Relaxed surfaces of C5Si3 (P-43m)

Miller indices refer to the conventional cell with roughly a = 4.2 Å. A slab's termination, or an adsorbate's site, needn't be the most stable one. Unless it was free, the lattice is the bulk crystal's, which may come from another functional.

A (110) slab (40 C and 24 Si atoms), relaxed in r2SCAN+rVV10:
64
Lattice="5.9132 0 0 0 8.3625 0 0 0 25.5464" pbc="T T F"
Si 4.389 2.636 6.946
Si 1.524 6.817 6.946
C 3.106 0.557 8.099
C 4.468 1.053 8.122
C 2.807 4.738 8.099
C 1.445 5.234 8.122
Si 5.803 4.059 8.197
Si 0.11 8.241 8.197
C 1.736 0.955 8.321
C 4.177 5.136 8.321
C 3.4 3.546 8.49
C 2.513 7.728 8.49
Si 4.573 1.915 9.827
Si 1.494 2.023 9.818
C 3.071 2.942 9.843
Si 1.34 6.096 9.827
Si 4.42 6.204 9.818
C 2.842 7.123 9.843
C 0.033 3.181 9.914
C 5.88 7.362 9.914
C 1.347 0.843 11.279
C 4.588 0.793 11.286
C 0.002 4.046 11.305
Si 2.971 4.05 11.313
C 1.325 4.975 11.286
C 4.567 5.024 11.279
Si 2.942 8.231 11.313
C 5.911 8.228 11.305
C 5.903 3.09 12.649
C 0.01 7.271 12.649
Si 1.472 1.961 12.779
Si 4.429 1.961 12.767
Si 1.485 6.143 12.767
Si 4.441 6.143 12.779
C 2.947 3.09 12.897
C 2.966 7.271 12.897
C 2.958 4.046 14.241
Si 0.014 4.05 14.234
C 2.955 8.228 14.241
Si 5.899 8.231 14.234
C 1.632 0.793 14.26
C 4.303 0.843 14.267
C 1.61 5.024 14.267
C 4.281 4.975 14.26
C 2.99 3.181 15.633
C 2.923 7.362 15.633
Si 1.617 1.915 15.719
Si 4.45 2.023 15.728
C 0.115 2.942 15.703
Si 4.297 6.096 15.719
Si 1.463 6.204 15.728
C 5.798 7.123 15.703
C 0.444 3.546 17.056
C 5.469 7.728 17.056
C 4.693 0.955 17.226
C 1.22 5.136 17.226
Si 2.847 4.059 17.35
Si 3.066 8.241 17.35
C 0.149 0.557 17.447
C 1.511 1.053 17.425
C 5.764 4.738 17.447
C 4.402 5.234 17.425
Si 1.433 2.636 18.6
Si 4.48 6.817 18.6

A (110) slab (60 C and 36 Si atoms), relaxed in r2SCAN+rVV10 with the first 40 atoms held:
96
Lattice="5.9132 0 0 0 8.3625 0 0 0 31.4596" pbc="T T F"
C 0 3.218 12.657
C 0 7.399 12.657
Si 1.478 2.091 12.773
Si 4.435 2.091 12.773
Si 1.478 6.272 12.773
Si 4.435 6.272 12.773
C 2.957 3.218 12.889
C 2.957 7.399 12.889
Si 0 0 14.252
C 2.957 0 14.252
C 1.594 0.963 14.252
C 4.319 0.963 14.252
Si 0 4.181 14.252
C 2.957 4.181 14.252
C 1.594 5.144 14.252
C 4.319 5.144 14.252
C 2.957 3.218 15.614
C 2.957 7.399 15.614
Si 1.478 2.091 15.73
Si 4.435 2.091 15.73
Si 1.478 6.272 15.73
Si 4.435 6.272 15.73
C 0 3.218 15.846
C 0 7.399 15.846
C 0 0 17.208
Si 2.957 0 17.208
C 1.362 0.963 17.208
C 4.551 0.963 17.208
C 0 4.181 17.208
Si 2.957 4.181 17.208
C 1.362 5.144 17.208
C 4.551 5.144 17.208
C 0 3.218 18.57
C 0 7.399 18.57
Si 1.478 2.091 18.686
Si 4.435 2.091 18.686
Si 1.478 6.272 18.686
Si 4.435 6.272 18.686
C 2.957 3.218 18.803
C 2.957 7.399 18.803
Si 4.392 2.766 6.948
Si 1.521 6.948 6.948
C 3.106 0.688 8.1
C 4.468 1.184 8.124
C 2.808 4.869 8.1
C 1.445 5.365 8.124
Si 0.109 0.009 8.2
Si 5.804 4.191 8.2
C 1.736 1.087 8.318
C 4.177 5.269 8.318
C 3.401 3.677 8.489
C 2.512 7.859 8.489
Si 4.573 2.047 9.829
Si 1.493 2.155 9.816
C 3.071 3.073 9.842
Si 1.34 6.228 9.829
Si 4.421 6.336 9.816
C 2.842 7.255 9.842
C 0.033 3.313 9.918
C 5.88 7.494 9.918
Si 2.941 0.003 11.309
C 5.909 0.001 11.311
C 4.587 0.927 11.287
C 1.347 0.976 11.274
C 0.004 4.182 11.311
Si 2.973 4.184 11.309
C 1.326 5.108 11.287
C 4.566 5.157 11.274
C 2.953 0.001 20.148
C 2.96 4.182 20.148
Si 5.897 0.003 20.151
C 1.63 0.927 20.173
C 4.304 0.976 20.185
Si 0.016 4.184 20.151
C 4.283 5.108 20.173
C 1.61 5.157 20.185
C 2.989 3.313 21.542
C 2.924 7.494 21.542
Si 1.617 2.047 21.631
Si 4.449 2.155 21.644
C 0.114 3.073 21.618
Si 4.297 6.228 21.631
Si 1.464 6.336 21.644
C 5.799 7.255 21.618
C 0.444 3.677 22.971
C 5.469 7.859 22.971
C 4.693 1.087 23.141
C 1.221 5.269 23.141
Si 3.066 0.009 23.26
C 1.512 1.184 23.336
Si 2.847 4.191 23.26
C 4.402 5.365 23.336
C 0.149 0.688 23.36
C 5.764 4.869 23.36
Si 1.436 2.766 24.511
Si 4.477 6.948 24.511
